Relaxed surfaces of Sc2MoO6 (P42/mnm)

Miller indices refer to the conventional cell with roughly a = 4.8 Å, c = 9.4 Å. A slab's termination, or an adsorbate's site, needn't be the most stable one. Unless it was free, the lattice is the bulk crystal's, which may come from another functional.

A (110) slab (8 Mo, 48 O and 16 Sc atoms), relaxed in r2SCAN:
72
Lattice="6.7206 0 0 0 9.3085 0 0 0 28.8449" pbc="T T F"
O 0 0 7.269
O 3.36 3.198 8.077
O 3.36 6.11 8.077
Mo 0 0 8.948
Mo 3.36 4.654 9.062
O 1.299 1.43 9.206
O 5.422 1.43 9.206
O 1.369 4.654 9.184
O 5.351 4.654 9.184
O 1.299 7.879 9.206
O 5.422 7.879 9.206
Sc 0 3.094 9.494
Sc 0 6.214 9.494
Sc 3.36 1.651 9.588
Sc 3.36 7.657 9.588
O 3.36 3.269 10.647
O 3.36 6.039 10.647
O 3.36 0 10.748
O 0 0 11.307
O 0 3.233 11.441
O 0 6.075 11.441
Sc 0 1.503 12.557
Sc 0 7.805 12.557
O 2.095 1.419 12.723
O 4.625 1.419 12.723
Sc 3.36 3.105 12.662
Sc 3.36 6.204 12.662
O 2.095 7.89 12.723
O 4.625 7.89 12.723
O 1.921 4.654 12.772
O 4.8 4.654 12.772
Mo 3.36 0 12.852
Mo 0 4.654 12.891
O 0 3.217 14.014
O 0 6.092 14.014
O 0 0 14.155
O 3.36 0 14.69
O 3.36 3.217 14.831
O 3.36 6.092 14.831
Mo 0 0 15.993
Mo 3.36 4.654 15.954
O 1.265 1.419 16.122
O 5.456 1.419 16.122
O 1.439 4.654 16.073
O 5.281 4.654 16.073
O 1.265 7.89 16.122
O 5.456 7.89 16.122
Sc 0 3.105 16.183
Sc 0 6.204 16.183
Sc 3.36 1.503 16.288
Sc 3.36 7.805 16.288
O 3.36 3.233 17.403
O 3.36 6.075 17.403
O 3.36 0 17.538
O 0 0 18.097
O 0 3.269 18.198
O 0 6.039 18.198
Sc 0 1.651 19.257
Sc 0 7.657 19.257
Sc 3.36 3.094 19.351
Sc 3.36 6.214 19.351
O 2.061 1.43 19.639
O 4.659 1.43 19.639
O 2.061 7.879 19.639
O 4.659 7.879 19.639
O 1.991 4.654 19.661
O 4.73 4.654 19.661
Mo 0 4.654 19.783
Mo 3.36 0 19.896
O 0 3.198 20.768
O 0 6.11 20.768
O 3.36 0 21.576

A (110) slab (8 Mo, 48 O and 16 Sc atoms), relaxed in r2SCAN:
72
Lattice="6.7206 0 0 0 9.3085 0 0 0 27.8375" pbc="T T F"
O 0 3.27 7.445
O 0 6.039 7.445
O 0 0 7.486
Sc 0 1.52 8.59
Mo 0 4.654 8.55
Sc 0 7.789 8.59
O 2.021 4.654 8.699
O 4.7 4.654 8.699
O 2.135 1.365 8.771
O 4.585 1.365 8.771
O 2.135 7.943 8.771
O 4.585 7.943 8.771
Sc 3.36 3.122 9.058
Sc 3.36 6.187 9.058
Mo 3.36 0 9.176
O 0 3.225 10.009
O 0 6.083 10.009
O 0 0 10.258
O 3.36 0 10.945
O 3.36 3.171 11.026
O 3.36 6.137 11.026
Sc 0 3.1 11.979
Sc 0 6.208 11.979
Mo 0 0 12.077
O 1.279 1.421 12.211
O 5.441 1.421 12.211
O 1.454 4.654 12.182
O 5.267 4.654 12.182
O 1.279 7.887 12.211
O 5.441 7.887 12.211
Mo 3.36 4.654 12.358
Sc 3.36 1.577 12.467
Sc 3.36 7.732 12.467
O 3.36 3.284 13.617
O 3.36 6.025 13.617
O 3.36 0 13.704
O 0 0 14.134
O 0 3.284 14.22
O 0 6.025 14.22
Sc 0 1.577 15.371
Sc 0 7.732 15.371
Mo 0 4.654 15.479
O 2.081 1.421 15.626
O 4.64 1.421 15.626
O 2.081 7.887 15.626
O 4.64 7.887 15.626
O 1.907 4.654 15.655
O 4.814 4.654 15.655
Mo 3.36 0 15.761
Sc 3.36 3.1 15.859
Sc 3.36 6.208 15.859
O 0 3.171 16.812
O 0 6.137 16.812
O 0 0 16.893
O 3.36 0 17.579
O 3.36 3.225 17.829
O 3.36 6.083 17.829
Mo 0 0 18.661
Sc 0 3.122 18.779
Sc 0 6.187 18.779
O 1.225 1.365 19.067
O 5.495 1.365 19.067
O 1.34 4.654 19.139
O 5.381 4.654 19.139
O 1.225 7.943 19.067
O 5.495 7.943 19.067
Sc 3.36 1.52 19.247
Sc 3.36 7.789 19.247
Mo 3.36 4.654 19.287
O 3.36 0 20.351
O 3.36 3.27 20.392
O 3.36 6.039 20.392

A (100) slab (6 Mo, 36 O and 12 Sc atoms), relaxed in r2SCAN:
54
Lattice="4.7522 0 0 0 9.3085 0 0 0 28.8003" pbc="T T F"
O 1.86 0 7.414
O 1.647 3.304 7.509
O 1.647 6.005 7.509
Sc 2.322 1.53 8.434
Sc 2.322 7.779 8.434
Mo 2.147 4.654 8.563
O 3.412 3.277 9.235
O 3.412 6.032 9.235
O 3.494 0 9.428
O 0.982 4.654 9.92
O 0.932 1.447 9.952
O 0.932 7.862 9.952
Mo 0.014 0 10.809
Sc 4.608 3.076 10.849
Sc 4.608 6.232 10.849
O 3.802 1.399 11.719
O 3.802 7.91 11.719
O 3.667 4.654 11.826
O 1.339 0 12.218
O 1.411 3.233 12.314
O 1.411 6.075 12.314
Sc 2.323 1.557 13.214
Mo 2.291 4.654 13.212
Sc 2.323 7.752 13.214
O 3.239 3.233 14.102
O 3.239 6.075 14.102
O 3.342 0 14.215
O 0.966 4.654 14.585
O 0.862 1.421 14.699
O 0.862 7.888 14.699
Mo 4.667 0 15.589
Sc 4.699 3.098 15.587
Sc 4.699 6.211 15.587
O 3.787 1.421 16.487
O 3.787 7.887 16.487
O 3.715 4.654 16.583
O 1.291 0 16.974
O 1.426 3.255 17.081
O 1.426 6.053 17.081
Sc 2.232 1.578 17.951
Mo 2.39 4.654 17.992
Sc 2.232 7.73 17.951
O 3.308 3.207 18.849
O 3.308 6.101 18.849
O 3.358 0 18.88
O 1.118 4.654 19.372
O 1.036 1.378 19.566
O 1.036 7.931 19.566
Mo 4.523 0 20.237
Sc 4.698 3.125 20.367
Sc 4.698 6.184 20.367
O 4.023 1.35 21.292
O 4.023 7.958 21.292
O 4.236 4.654 21.387
